Relaxed structures: Pm-3m LuPd(100) on Im-3m Ra(100)

5 cells of LuPd(100) on 2 of Ra(100), with [02-1] along [01-1]; the film is strained by −3.2% and −3.2% in the plane and +4.1% along its normal. The learned potential PET-MAD placed the film on the substrate, for up to three pairs of terminations. DFT then relaxed up to 6 Å on each side of the interface, with the rest of the substrate held and the rest of the film rigid, and the same atoms of each slab alone.

The interface (20 Lu, 20 Pd and 10 Ra atoms), relaxed in r2SCAN+rVV10:
50
Lattice="5.1969 5.1969 0 -5.1969 5.1969 0 0 0 38.4" pbc="T T F"
Ra 0.006 0.021 6.972
Ra 0.006 5.217 6.972
Ra -2.6 2.612 9.91
Ra 2.596 2.612 9.91
Ra 0 0 12.614
Ra 0 5.197 12.614
Ra -2.156 7.461 15.74
Ra 2.015 8.009 15.673
Ra -0.406 0.506 16.659
Ra 0.25 4.508 16.672
Pd -1.746 2.779 18.743
Pd 1.376 1.982 18.787
Pd 2.482 4.882 18.828
Pd -0.892 6.171 18.833
Pd 0.211 8.868 18.776
Lu -2.883 4.902 20.217
Lu 1.35 6.967 20.299
Lu -0.717 0.777 20.388
Lu 0.24 3.919 20.379
Lu -1.82 8.063 20.47
Pd 1.306 1.784 22.122
Pd -1.823 2.872 22.083
Pd 2.342 4.961 22.127
Pd -0.781 5.957 22.105
Pd 0.313 9.073 22.101
Lu -0.771 0.771 23.814
Lu 0.269 3.889 23.814
Lu -2.85 4.929 23.814
Lu 1.308 7.008 23.814
Lu -1.81 8.047 23.814
Pd 1.308 1.811 25.581
Pd -1.81 2.85 25.581
Pd 2.347 4.929 25.581
Pd -0.771 5.968 25.581
Pd 0.269 9.086 25.581
Lu -0.771 0.772 27.318
Lu 0.268 3.89 27.318
Lu -2.85 4.93 27.318
Lu 1.308 7.009 27.318
Lu -1.81 8.048 27.318
Pd 1.308 1.811 29.135
Pd -1.81 2.85 29.135
Pd 2.347 4.929 29.135
Pd -0.771 5.969 29.135
Pd 0.269 9.087 29.135
Lu -0.768 0.774 30.788
Lu 0.271 3.892 30.788
Lu -2.847 4.931 30.788
Lu 1.311 7.01 30.788
Lu -1.808 8.05 30.788

The strained slab of Pm-3m LuPd(100) alone (20 Lu and 20 Pd atoms), relaxed in r2SCAN+rVV10:
40
Lattice="5.1969 5.1969 0 -5.1969 5.1969 0 0 0 25.6" pbc="T T F"
Pd 1.061 1.747 6.893
Pd -2.057 2.786 6.893
Pd 2.101 4.865 6.893
Pd -1.018 5.904 6.893
Pd 0.022 9.022 6.893
Lu 0.022 3.825 8.372
Lu -3.096 4.865 8.372
Lu 4.18 5.904 8.372
Lu 1.061 6.943 8.372
Lu -2.057 7.983 8.372
Pd 1.062 1.747 10.165
Pd -2.057 2.786 10.165
Pd 2.101 4.865 10.165
Pd -1.017 5.904 10.165
Pd 0.022 9.023 10.165
Lu 0.023 3.826 11.877
Lu -3.096 4.865 11.877
Lu 4.18 5.904 11.877
Lu 1.062 6.944 11.877
Lu -2.056 7.983 11.877
Pd 1.062 1.747 13.644
Pd -2.056 2.786 13.644
Pd 2.101 4.865 13.644
Pd -1.017 5.904 13.644
Pd 0.023 9.023 13.644
Lu 0.022 3.827 15.381
Lu -3.096 4.866 15.381
Lu 4.18 5.905 15.381
Lu 1.062 6.945 15.381
Lu -2.056 7.984 15.381
Pd 1.062 1.747 17.198
Pd -2.056 2.787 17.198
Pd 2.102 4.865 17.198
Pd -1.017 5.905 17.198
Pd 0.023 9.023 17.198
Lu 0.025 3.828 18.851
Lu -3.093 4.867 18.851
Lu 4.183 5.907 18.851
Lu 1.064 6.946 18.851
Lu -2.054 7.986 18.851

The interface (20 Lu, 20 Pd and 10 Ra atoms), relaxed in r2SCAN+rVV10:
50
Lattice="5.1969 5.1969 0 -5.1969 5.1969 0 0 0 40.32" pbc="T T F"
Ra 0.006 0.021 6.853
Ra 0.006 5.217 6.853
Ra -2.6 2.612 9.792
Ra 2.596 2.612 9.792
Ra 0 0 12.495
Ra 0 5.197 12.495
Ra -2.596 7.794 15.1
Ra 2.596 7.786 15.1
Ra 0 5.186 17.912
Ra 0.002 10.381 18.006
Lu 0.989 3.028 21.292
Lu -2.147 4.16 21.289
Lu 2.121 6.163 21.297
Lu -1.015 7.295 21.295
Lu -0.014 10.359 21.67
Pd -0.014 5.161 22.855
Pd -1.098 2.131 22.987
Pd 3.02 4.075 22.993
Pd -3.047 6.244 22.991
Pd 1.071 8.196 22.992
Lu 1.006 3.08 24.759
Lu -2.094 4.142 24.759
Lu 2.068 6.18 24.76
Lu -1.032 7.241 24.76
Lu -0.013 10.358 24.851
Pd -1.052 2.043 26.472
Pd 3.105 4.121 26.472
Pd -0.013 5.161 26.472
Pd -3.131 6.2 26.472
Pd 1.026 8.279 26.472
Lu 1.026 3.082 28.24
Lu -2.092 4.121 28.24
Lu 2.066 6.2 28.24
Lu -1.052 7.24 28.24
Lu -0.013 10.358 28.24
Pd -1.055 2.041 29.969
Pd 3.103 4.12 29.969
Pd -0.015 5.16 29.969
Pd -3.134 6.199 29.969
Pd 1.024 8.278 29.969
Lu 1.023 3.077 31.813
Lu -2.095 4.117 31.813
Lu 2.062 6.196 31.813
Lu -1.056 7.235 31.813
Lu -0.017 10.353 31.813
Pd -1.058 2.039 33.368
Pd 3.1 4.118 33.368
Pd -0.018 5.158 33.368
Pd -3.136 6.197 33.368
Pd 1.021 8.276 33.368

The strained slab of Pm-3m LuPd(100) alone (20 Lu and 20 Pd atoms), relaxed in r2SCAN+rVV10:
40
Lattice="5.1969 5.1969 0 -5.1969 5.1969 0 0 0 25.6" pbc="T T F"
Lu 1.027 3.075 6.846
Lu -2.091 4.115 6.846
Lu 2.067 6.193 6.846
Lu -1.052 7.233 6.846
Lu -0.012 10.351 6.847
Pd -1.052 2.036 8.398
Pd 3.106 4.114 8.398
Pd -0.012 5.154 8.398
Pd -3.13 6.194 8.397
Pd 1.028 8.272 8.397
Lu 1.027 3.075 10.26
Lu -2.091 4.115 10.26
Lu 2.066 6.193 10.26
Lu -1.052 7.233 10.26
Lu -0.012 10.351 10.26
Pd -1.052 2.036 11.962
Pd 3.106 4.114 11.962
Pd -0.013 5.154 11.962
Pd -3.131 6.193 11.962
Pd 1.027 8.272 11.962
Lu 1.027 3.075 13.729
Lu -2.091 4.114 13.729
Lu 2.066 6.193 13.729
Lu -1.052 7.233 13.729
Lu -0.013 10.351 13.729
Pd -1.054 2.034 15.458
Pd 3.103 4.113 15.458
Pd -0.015 5.153 15.458
Pd -3.133 6.192 15.458
Pd 1.024 8.271 15.458
Lu 1.023 3.071 17.303
Lu -2.095 4.11 17.303
Lu 2.063 6.189 17.303
Lu -1.056 7.228 17.303
Lu -0.016 10.346 17.303
Pd -1.057 2.033 18.857
Pd 3.101 4.111 18.857
Pd -0.018 5.151 18.857
Pd -3.136 6.19 18.857
Pd 1.022 8.269 18.857
